Relaxed crystal structures

V5Mn2Zn3 (P6/mmm), relaxed in r2SCAN:
{"group": "P6/mmm", "cell": {"a": 4.723, "c": 7.343}, "sites": [["V", "1a", 0, 0, 0], ["V", "4h", "1/3", "2/3", 0.1713], ["Mn", "2e", 0, 0, 0.3181], ["Zn", "3g", 0.5, 0, 0.5]]}

V5Mn2Zn3 (P4/mmm), relaxed in r2SCAN:
{"group": "P4/mmm", "cell": {"a": 2.892, "c": 16.55}, "sites": [["V", "1a", 0, 0, 0], ["Mn", "2h", 0.5, 0.5, 0.091], ["V", "2g", 0, 0, 0.1783], ["Zn", "2h", 0.5, 0.5, 0.2849], ["V", "2g", 0, 0, 0.3922], ["Zn", "1d", 0.5, 0.5, 0.5]]}

V5Mn2Zn3 (P4/mmm), relaxed in r2SCAN:
{"group": "P4/mmm", "cell": {"a": 3.04, "c": 14.893}, "sites": [["V", "1a", 0, 0, 0], ["Mn", "2h", 0.5, 0.5, 0.0978], ["V", "2g", 0, 0, 0.1998], ["V", "2h", 0.5, 0.5, 0.2936], ["Zn", "2g", 0, 0, 0.3967], ["Zn", "1d", 0.5, 0.5, 0.5]]}

V5Mn2Zn3 (Pmmm), relaxed in r2SCAN:
{"group": "Pmmm", "cell": {"a": 3.17, "b": 4.051, "c": 21.387}, "sites": [["Zn", "1a", 0, 0, 0], ["Zn", "1f", 0.5, 0.5, 0], ["V", "2r", 0, 0.5, 0.0984], ["Mn", "2s", 0.5, 0, 0.102], ["V", "2q", 0, 0, 0.2003], ["Mn", "2t", 0.5, 0.5, 0.1964], ["Zn", "2r", 0, 0.5, 0.298], ["Zn", "2s", 0.5, 0, 0.3008], ["V", "2q", 0, 0, 0.4], ["V", "2t", 0.5, 0.5, 0.4011], ["V", "1g", 0, 0.5, 0.5], ["V", "1d", 0.5, 0, 0.5]]}

V5Mn2Zn3 (P4/nmm), relaxed in r2SCAN:
{"group": "P4/nmm", "origin": 2, "cell": {"a": 3.009, "c": 30.571}, "sites": [["Zn", "2c", 0.25, 0.25, 0.0252], ["V", "2c", 0.25, 0.25, 0.919], ["Mn", "2c", 0.25, 0.25, 0.128], ["V", "2c", 0.25, 0.25, 0.8231], ["Mn", "2c", 0.25, 0.25, 0.226], ["V", "2c", 0.25, 0.25, 0.7276], ["Zn", "2c", 0.25, 0.25, 0.3275], ["Zn", "2c", 0.25, 0.25, 0.6227], ["V", "2c", 0.25, 0.25, 0.4311], ["V", "2c", 0.25, 0.25, 0.524]]}

V5Mn2Zn3 (Pmm2), relaxed in r2SCAN:
{"group": "Pmm2", "cell": {"a": 3.097, "b": 4.087, "c": 21.39}, "sites": [["V", "1a", 0, 0, -0.0006], ["V", "1d", 0.5, 0.5, 0], ["V", "1b", 0, 0.5, 0.0996], ["Mn", "1c", 0.5, 0, 0.0997], ["V", "1a", 0, 0, 0.1979], ["Mn", "1d", 0.5, 0.5, 0.1981], ["V", "1b", 0, 0.5, 0.2959], ["Mn", "1c", 0.5, 0, 0.2957], ["V", "1a", 0, 0, 0.3941], ["Mn", "1d", 0.5, 0.5, 0.394], ["V", "1b", 0, 0.5, 0.4944], ["V", "1c", 0.5, 0, 0.4938], ["Zn", "1a", 0, 0, 0.596], ["Zn", "1d", 0.5, 0.5, 0.5963], ["V", "1b", 0, 0.5, 0.697], ["V", "1c", 0.5, 0, 0.6973], ["Zn", "1a", 0, 0, 0.7973], ["Zn", "1d", 0.5, 0.5, 0.7973], ["Zn", "1b", 0, 0.5, 0.899], ["Zn", "1c", 0.5, 0, 0.8985]]}

V5Mn2Zn3 (Pmma), relaxed in r2SCAN:
{"group": "Pmma", "cell": {"a": 4.064, "b": 3.148, "c": 42.6}, "sites": [["V", "2e", 0.25, 0, 0.0257], ["Mn", "2f", 0.25, 0.5, 0.9764], ["Zn", "2e", 0.25, 0, 0.9252], ["Zn", "2f", 0.25, 0.5, 0.0765], ["V", "2e", 0.25, 0, 0.1263], ["V", "2f", 0.25, 0.5, 0.8736], ["V", "2e", 0.25, 0, 0.8262], ["V", "2f", 0.25, 0.5, 0.1736], ["Zn", "2e", 0.25, 0, 0.2252], ["Zn", "2f", 0.25, 0.5, 0.7764], ["V", "2e", 0.25, 0, 0.7257], ["Mn", "2f", 0.25, 0.5, 0.2763], ["V", "2e", 0.25, 0, 0.325], ["Mn", "2f", 0.25, 0.5, 0.675], ["V", "2e", 0.25, 0, 0.6243], ["Mn", "2f", 0.25, 0.5, 0.3737], ["Zn", "2e", 0.25, 0, 0.4249], ["Zn", "2f", 0.25, 0.5, 0.5736], ["V", "2e", 0.25, 0, 0.5237], ["V", "2f", 0.25, 0.5, 0.4764]]}

V5Mn2Zn3 (Pmm2), relaxed in r2SCAN:
{"group": "Pmm2", "cell": {"a": 8.319, "b": 3.096, "c": 42.073}, "sites": [["Zn", "1a", 0, 0, 0], ["V", "2f", 0.2601, 0.5, 0.0021], ["V", "1c", 0.5, 0, 0.0027], ["Zn", "1b", 0, 0.5, 0.0521], ["Zn", "2e", 0.2562, 0, 0.0534], ["Zn", "1d", 0.5, 0.5, 0.0533], ["Zn", "1a", 0, 0, 0.1036], ["V", "2f", 0.2599, 0.5, 0.1054], ["V", "1c", 0.5, 0, 0.1038], ["Zn", "1b", 0, 0.5, 0.1518], ["V", "2e", 0.2598, 0, 0.151], ["V", "1d", 0.5, 0.5, 0.1525], ["Zn", "1a", 0, 0, 0.2028], ["Zn", "2f", 0.2561, 0.5, 0.203], ["Zn", "1c", 0.5, 0, 0.203], ["Zn", "1b", 0, 0.5, 0.2537], ["V", "2e", 0.2599, 0, 0.255], ["V", "1d", 0.5, 0.5, 0.2535], ["Zn", "1a", 0, 0, 0.3017], ["V", "2f", 0.2599, 0.5, 0.3006], ["V", "1c", 0.5, 0, 0.3022], ["Zn", "1b", 0, 0.5, 0.3525], ["Zn", "2e", 0.2561, 0, 0.3527], ["Zn", "1d", 0.5, 0.5, 0.3527], ["Zn", "1a", 0, 0, 0.4033], ["V", "2f", 0.2602, 0.5, 0.4047], ["V", "1c", 0.5, 0, 0.4032], ["Zn", "1b", 0, 0.5, 0.4513], ["V", "2e", 0.2597, 0, 0.4504], ["V", "1d", 0.5, 0.5, 0.452], ["Zn", "1a", 0, 0, 0.5021], ["Zn", "2f", 0.2563, 0.5, 0.5024], ["Zn", "1c", 0.5, 0, 0.5027], ["Zn", "1b", 0, 0.5, 0.5533], ["V", "2e", 0.2597, 0, 0.554], ["V", "1d", 0.5, 0.5, 0.5538], ["V", "1a", 0, 0, 0.6046], ["Mn", "2f", 0.2487, 0.5, 0.6034], ["V", "1c", 0.5, 0, 0.6044], ["Mn", "1b", 0, 0.5, 0.6534], ["V", "2e", 0.2499, 0, 0.6534], ["Mn", "1d", 0.5, 0.5, 0.6536], ["V", "1a", 0, 0, 0.7029], ["Mn", "2f", 0.2498, 0.5, 0.7031], ["V", "1c", 0.5, 0, 0.703], ["Mn", "1b", 0, 0.5, 0.7528], ["V", "2e", 0.2501, 0, 0.7527], ["Mn", "1d", 0.5, 0.5, 0.7528], ["V", "1a", 0, 0, 0.8025], ["Mn", "2f", 0.2501, 0.5, 0.8025], ["V", "1c", 0.5, 0, 0.8025], ["Mn", "1b", 0, 0.5, 0.8522], ["V", "2e", 0.2502, 0, 0.8522], ["Mn", "1d", 0.5, 0.5, 0.8523], ["V", "1a", 0, 0, 0.9018], ["Mn", "2f", 0.2511, 0.5, 0.902], ["V", "1c", 0.5, 0, 0.9022], ["Mn", "1b", 0, 0.5, 0.9496], ["V", "2e", 0.2499, 0, 0.9528], ["Mn", "1d", 0.5, 0.5, 0.9516]]}

VZn (Cmmm), relaxed in r2SCAN:
{"group": "Cmmm", "cell": {"a": 12.467, "b": 3.193, "c": 8.207}, "sites": [["Zn", "2a", 0, 0, 0], ["Zn", "4l", 0, 0.5, 0.2552], ["Zn", "2d", 0, 0, 0.5], ["Zn", "4g", 0.3304, 0, 0], ["V", "8o", 0.173, 0, 0.2593], ["V", "4h", 0.3321, 0, 0.5]]}

V5Mn2Zn3 (Pmma), relaxed in r2SCAN:
{"group": "Pmma", "cell": {"a": 4.08, "b": 3.129, "c": 84.783}, "sites": [["V", "2e", 0.25, 0, 0.0124], ["Mn", "2f", 0.25, 0.5, 0.9876], ["V", "2e", 0.25, 0, 0.9629], ["Mn", "2f", 0.25, 0.5, 0.0371], ["V", "2e", 0.25, 0, 0.0619], ["Mn", "2f", 0.25, 0.5, 0.9381], ["V", "2e", 0.25, 0, 0.9134], ["Mn", "2f", 0.25, 0.5, 0.0866], ["V", "2e", 0.25, 0, 0.1113], ["Mn", "2f", 0.25, 0.5, 0.8886], ["V", "2e", 0.25, 0, 0.8639], ["Mn", "2f", 0.25, 0.5, 0.1361], ["V", "2e", 0.25, 0, 0.1609], ["Mn", "2f", 0.25, 0.5, 0.839], ["V", "2e", 0.25, 0, 0.8138], ["Mn", "2f", 0.25, 0.5, 0.1854], ["Zn", "2e", 0.25, 0, 0.211], ["Zn", "2f", 0.25, 0.5, 0.7882], ["V", "2e", 0.25, 0, 0.7635], ["V", "2f", 0.25, 0.5, 0.2366], ["Zn", "2e", 0.25, 0, 0.2617], ["Zn", "2f", 0.25, 0.5, 0.7384], ["Zn", "2e", 0.25, 0, 0.7129], ["Zn", "2f", 0.25, 0.5, 0.2871], ["V", "2e", 0.25, 0, 0.3122], ["V", "2f", 0.25, 0.5, 0.6878], ["Zn", "2e", 0.25, 0, 0.6624], ["Zn", "2f", 0.25, 0.5, 0.3375], ["V", "2e", 0.25, 0, 0.3632], ["V", "2f", 0.25, 0.5, 0.6368], ["V", "2e", 0.25, 0, 0.613], ["V", "2f", 0.25, 0.5, 0.387], ["Zn", "2e", 0.25, 0, 0.4126], ["Zn", "2f", 0.25, 0.5, 0.5874], ["V", "2e", 0.25, 0, 0.5617], ["V", "2f", 0.25, 0.5, 0.4383], ["V", "2e", 0.25, 0, 0.462], ["V", "2f", 0.25, 0.5, 0.538], ["Zn", "2e", 0.25, 0, 0.5127], ["Zn", "2f", 0.25, 0.5, 0.4873]]}

V5Mn2Zn3 (C2/m), relaxed in r2SCAN:
{"group": "C2/m", "cell": {"a": 9.047, "b": 4.055, "c": 7.75, "beta": 102.25}, "sites": [["V", "2a", 0, 0, 0], ["V", "4i", 0.1953, 0, 0.4015], ["V", "4i", 0.3938, 0, 0.7977], ["Mn", "4i", 0.0971, 0, 0.6964], ["Zn", "2d", 0, 0.5, 0.5], ["Zn", "4i", 0.3018, 0, 0.1032]]}

V5Mn2Zn3 (C2/m), no spin, relaxed in r2SCAN:
{"group": "C2/m", "cell": {"a": 8.178, "b": 4.022, "c": 7.736, "beta": 94.32}, "sites": [["V", "2a", 0, 0, 0], ["V", "4i", 0.1879, 0, 0.4109], ["V", "4i", 0.3774, 0, 0.7932], ["Mn", "4i", 0.0891, 0, 0.6958], ["Zn", "2d", 0, 0.5, 0.5], ["Zn", "4i", 0.3141, 0, 0.1147]]}

V5Mn2Zn3 (Pmm2), relaxed in r2SCAN:
{"group": "Pmm2", "cell": {"a": 8.222, "b": 3.122, "c": 42.269}, "sites": [["Zn", "1a", 0, 0, -0.0005], ["Zn", "2f", 0.2496, 0.5, 0.0012], ["Zn", "1c", 0.5, 0, -0.001], ["V", "1b", 0, 0.5, 0.0511], ["V", "2e", 0.2497, 0, 0.051], ["V", "1d", 0.5, 0.5, 0.0503], ["Zn", "1a", 0, 0, 0.103], ["Zn", "2f", 0.2534, 0.5, 0.1016], ["Zn", "1c", 0.5, 0, 0.1009], ["Zn", "1b", 0, 0.5, 0.1523], ["V", "2e", 0.262, 0, 0.1539], ["V", "1d", 0.5, 0.5, 0.1514], ["Zn", "1a", 0, 0, 0.2003], ["V", "2f", 0.2608, 0.5, 0.1991], ["V", "1c", 0.5, 0, 0.2009], ["Zn", "1b", 0, 0.5, 0.2508], ["Zn", "2e", 0.2558, 0, 0.2508], ["Zn", "1d", 0.5, 0.5, 0.2508], ["Zn", "1a", 0, 0, 0.3013], ["V", "2f", 0.2614, 0.5, 0.3025], ["V", "1c", 0.5, 0, 0.3007], ["Zn", "1b", 0, 0.5, 0.3491], ["V", "2e", 0.2623, 0, 0.3477], ["V", "1d", 0.5, 0.5, 0.3504], ["Zn", "1a", 0, 0, 0.3984], ["Zn", "2f", 0.2538, 0.5, 0.4], ["Zn", "1c", 0.5, 0, 0.4009], ["V", "1b", 0, 0.5, 0.4509], ["V", "2e", 0.2482, 0, 0.4508], ["V", "1d", 0.5, 0.5, 0.4518], ["V", "1a", 0, 0, 0.4985], ["V", "2f", 0.2492, 0.5, 0.4984], ["V", "1c", 0.5, 0, 0.4987], ["Zn", "1b", 0, 0.5, 0.5488], ["Zn", "2e", 0.2498, 0, 0.5506], ["Zn", "1d", 0.5, 0.5, 0.5488], ["V", "1a", 0, 0, 0.6002], ["Mn", "2f", 0.2499, 0.5, 0.6022], ["V", "1c", 0.5, 0, 0.6002], ["Mn", "1b", 0, 0.5, 0.6507], ["V", "2e", 0.2499, 0, 0.6511], ["Mn", "1d", 0.5, 0.5, 0.6507], ["V", "1a", 0, 0, 0.7008], ["Mn", "2f", 0.25, 0.5, 0.7007], ["V", "1c", 0.5, 0, 0.7008], ["Mn", "1b", 0, 0.5, 0.7502], ["V", "2e", 0.25, 0, 0.7503], ["Mn", "1d", 0.5, 0.5, 0.7502], ["V", "1a", 0, 0, 0.7998], ["Mn", "2f", 0.25, 0.5, 0.7999], ["V", "1c", 0.5, 0, 0.7998], ["Mn", "1b", 0, 0.5, 0.8494], ["V", "2e", 0.2499, 0, 0.8493], ["Mn", "1d", 0.5, 0.5, 0.8494], ["V", "1a", 0, 0, 0.899], ["Mn", "2f", 0.2499, 0.5, 0.8993], ["V", "1c", 0.5, 0, 0.899], ["Mn", "1b", 0, 0.5, 0.9481], ["V", "2e", 0.25, 0, 0.9498], ["Mn", "1d", 0.5, 0.5, 0.9479]]}

V5Mn2Zn3 (Pm), relaxed in r2SCAN:
{"group": "Pm", "cell": {"a": 8.401, "b": 3.11, "c": 10.682, "beta": 101.18}, "sites": [["V", "1a", 0, 0, 0], ["Mn", "1b", 0.2578, 0.5, 0.014], ["V", "1a", 0.5038, 0, 0.0086], ["Mn", "1b", 0.7516, 0.5, 0.0079], ["Mn", "1b", 0.0502, 0.5, 0.1976], ["V", "1a", 0.3009, 0, 0.2073], ["Mn", "1b", 0.5523, 0.5, 0.2086], ["V", "1a", 0.8032, 0, 0.2128], ["Zn", "1a", 0.0945, 0, 0.4028], ["Zn", "1b", 0.3446, 0.5, 0.4119], ["V", "1a", 0.6019, 0, 0.416], ["V", "1b", 0.8409, 0.5, 0.4167], ["Zn", "1b", 0.1435, 0.5, 0.6068], ["Zn", "1a", 0.395, 0, 0.6081], ["V", "1b", 0.6496, 0.5, 0.608], ["V", "1a", 0.892, 0, 0.6073], ["Zn", "1a", 0.1966, 0, 0.8099], ["Zn", "1b", 0.443, 0.5, 0.8049], ["V", "1a", 0.6988, 0, 0.7983], ["V", "1b", 0.9369, 0.5, 0.7975]]}

V5Mn2Zn3 (P4/mmm), relaxed in r2SCAN:
{"group": "P4/mmm", "cell": {"a": 4.117, "c": 47.431}, "sites": [["V", "1a", 0, 0, 0], ["V", "1c", 0.5, 0.5, 0], ["V", "2g", 0, 0, 0.063], ["V", "2g", 0, 0, 0.1256], ["V", "2g", 0, 0, 0.1885], ["V", "2g", 0, 0, 0.2533], ["V", "2g", 0, 0, 0.3273], ["V", "2g", 0, 0, 0.3904], ["V", "2g", 0, 0, 0.464], ["V", "2h", 0.5, 0.5, 0.0629], ["V", "2h", 0.5, 0.5, 0.1257], ["V", "2h", 0.5, 0.5, 0.1874], ["V", "4i", 0, 0.5, 0.2211], ["V", "4i", 0, 0.5, 0.3585], ["Mn", "4i", 0, 0.5, 0.0314], ["Mn", "4i", 0, 0.5, 0.0942], ["Mn", "4i", 0, 0.5, 0.1567], ["Zn", "2e", 0, 0.5, 0.5], ["Zn", "2h", 0.5, 0.5, 0.2558], ["Zn", "2h", 0.5, 0.5, 0.3235], ["Zn", "2h", 0.5, 0.5, 0.3929], ["Zn", "2h", 0.5, 0.5, 0.4626], ["Zn", "4i", 0, 0.5, 0.29], ["Zn", "4i", 0, 0.5, 0.427]]}

V5Mn2Zn3 (P4/mmm), no spin, relaxed in r2SCAN:
{"group": "P4/mmm", "cell": {"a": 4.01, "c": 47.796}, "sites": [["V", "1a", 0, 0, 0], ["V", "1c", 0.5, 0.5, 0], ["V", "2g", 0, 0, 0.0599], ["V", "2g", 0, 0, 0.1197], ["V", "2g", 0, 0, 0.1803], ["V", "2g", 0, 0, 0.247], ["V", "2g", 0, 0, 0.3231], ["V", "2g", 0, 0, 0.3884], ["V", "2g", 0, 0, 0.4633], ["V", "2h", 0.5, 0.5, 0.0597], ["V", "2h", 0.5, 0.5, 0.1195], ["V", "2h", 0.5, 0.5, 0.1784], ["V", "4i", 0, 0.5, 0.214], ["V", "4i", 0, 0.5, 0.3557], ["Mn", "4i", 0, 0.5, 0.03], ["Mn", "4i", 0, 0.5, 0.0899], ["Mn", "4i", 0, 0.5, 0.1501], ["Zn", "2e", 0, 0.5, 0.5], ["Zn", "2h", 0.5, 0.5, 0.2498], ["Zn", "2h", 0.5, 0.5, 0.3195], ["Zn", "2h", 0.5, 0.5, 0.3912], ["Zn", "2h", 0.5, 0.5, 0.4625], ["Zn", "4i", 0, 0.5, 0.2848], ["Zn", "4i", 0, 0.5, 0.4264]]}

V5Mn2Zn3 (Pmma), no spin, relaxed in r2SCAN:
{"group": "Pmma", "cell": {"a": 4.052, "b": 2.98, "c": 83.995}, "sites": [["V", "2e", 0.25, 0, 0.0118], ["Mn", "2f", 0.25, 0.5, 0.9882], ["V", "2e", 0.25, 0, 0.9645], ["Mn", "2f", 0.25, 0.5, 0.0355], ["V", "2e", 0.25, 0, 0.0592], ["Mn", "2f", 0.25, 0.5, 0.9408], ["V", "2e", 0.25, 0, 0.9171], ["Mn", "2f", 0.25, 0.5, 0.0829], ["V", "2e", 0.25, 0, 0.1065], ["Mn", "2f", 0.25, 0.5, 0.8935], ["V", "2e", 0.25, 0, 0.8699], ["Mn", "2f", 0.25, 0.5, 0.1302], ["V", "2e", 0.25, 0, 0.1539], ["Mn", "2f", 0.25, 0.5, 0.846], ["V", "2e", 0.25, 0, 0.8229], ["Mn", "2f", 0.25, 0.5, 0.1774], ["Zn", "2e", 0.25, 0, 0.2022], ["Zn", "2f", 0.25, 0.5, 0.7969], ["V", "2e", 0.25, 0, 0.7712], ["V", "2f", 0.25, 0.5, 0.2285], ["Zn", "2e", 0.25, 0, 0.2543], ["Zn", "2f", 0.25, 0.5, 0.7455], ["Zn", "2e", 0.25, 0, 0.719], ["Zn", "2f", 0.25, 0.5, 0.2809], ["V", "2e", 0.25, 0, 0.3067], ["V", "2f", 0.25, 0.5, 0.6933], ["Zn", "2e", 0.25, 0, 0.6673], ["Zn", "2f", 0.25, 0.5, 0.3327], ["V", "2e", 0.25, 0, 0.3592], ["V", "2f", 0.25, 0.5, 0.6408], ["V", "2e", 0.25, 0, 0.6165], ["V", "2f", 0.25, 0.5, 0.3835], ["Zn", "2e", 0.25, 0, 0.4099], ["Zn", "2f", 0.25, 0.5, 0.5901], ["V", "2e", 0.25, 0, 0.5636], ["V", "2f", 0.25, 0.5, 0.4364], ["V", "2e", 0.25, 0, 0.4608], ["V", "2f", 0.25, 0.5, 0.5393], ["Zn", "2e", 0.25, 0, 0.5132], ["Zn", "2f", 0.25, 0.5, 0.4868]]}
